Relaxed structures: Fm-3m CoSi2(111) on R-3c NaNO3(0001)

7 cells of CoSi2(111) on 4 of NaNO3(0001), with [12-3] along [1-210]; the film is strained by +1.4% and +1.4% in the plane and −0.8% along its normal. The learned potential PET-MAD placed the film on the substrate, for up to three pairs of terminations. DFT then relaxed up to 6 Å on each side of the interface, with the rest of the substrate held and the rest of the film rigid, and the same atoms of each slab alone.

The strained slab of Fm-3m CoSi2(111) alone (28 Co and 56 Si atoms), relaxed in r2SCAN+rVV10:
84
Lattice="-10.0689 0 0 5.0344 -8.7199 0 0 0 24" pbc="T T F"
Si -2.697 -8.019 6.851
Si 3.776 -6.773 6.851
Si 0.18 -5.527 6.851
Si -3.416 -4.282 6.851
Si -7.012 -3.036 6.851
Si -0.539 -1.79 6.851
Si -4.136 -0.544 6.851
Co -4.853 -8.435 7.475
Co 1.62 -7.189 7.475
Co -1.976 -5.944 7.475
Co -5.572 -4.698 7.475
Co 0.9 -3.452 7.475
Co -2.696 -2.207 7.475
Co -6.292 -0.961 7.475
Si -0.541 -7.602 8.194
Si -4.137 -6.357 8.194
Si 2.336 -5.111 8.194
Si -1.26 -3.865 8.194
Si -4.856 -2.619 8.194
Si -8.452 -1.374 8.194
Si -1.979 -0.128 8.194
Si -4.855 -8.45 9.747
Si 1.618 -7.204 9.747
Si -1.978 -5.959 9.747
Si -5.574 -4.713 9.747
Si 0.898 -3.467 9.747
Si -2.698 -2.222 9.747
Si -6.294 -0.976 9.747
Co -0.545 -7.614 10.493
Co -4.141 -6.369 10.493
Co 2.331 -5.123 10.493
Co -1.265 -3.877 10.493
Co -4.861 -2.631 10.493
Co -8.457 -1.386 10.493
Co -1.984 -0.14 10.493
Si -2.706 -8.026 11.202
Si 3.767 -6.781 11.202
Si 0.171 -5.535 11.202
Si -3.425 -4.289 11.202
Si -7.021 -3.044 11.202
Si -0.548 -1.798 11.202
Si -4.144 -0.552 11.202
Si -0.534 -7.608 12.779
Si -4.13 -6.362 12.779
Si 2.343 -5.116 12.779
Si -1.253 -3.87 12.779
Si -4.849 -2.625 12.779
Si -8.445 -1.379 12.779
Si -1.972 -0.133 12.779
Co -2.693 -8.021 13.516
Co 3.78 -6.776 13.516
Co 0.184 -5.53 13.516
Co -3.412 -4.284 13.516
Co -7.008 -3.038 13.516
Co -0.535 -1.793 13.516
Co -4.131 -0.547 13.516
Si -4.848 -8.438 14.261
Si 1.625 -7.192 14.261
Si -1.972 -5.947 14.261
Si -5.568 -4.701 14.261
Si 0.905 -3.455 14.261
Si -2.691 -2.21 14.261
Si -6.287 -0.964 14.261
Si -2.693 -8.019 15.816
Si 3.78 -6.773 15.816
Si 0.183 -5.527 15.816
Si -3.413 -4.281 15.816
Si -7.009 -3.036 15.816
Si -0.536 -1.79 15.816
Si -4.132 -0.544 15.816
Co -4.852 -8.432 16.553
Co 1.621 -7.186 16.553
Co -1.975 -5.94 16.553
Co -5.571 -4.695 16.553
Co 0.902 -3.449 16.553
Co -2.694 -2.203 16.553
Co -6.29 -0.958 16.553
Si -0.536 -7.605 17.154
Si -4.132 -6.359 17.154
Si 2.34 -5.113 17.154
Si -1.256 -3.868 17.154
Si -4.852 -2.622 17.154
Si -8.448 -1.376 17.154
Si -1.975 -0.131 17.154
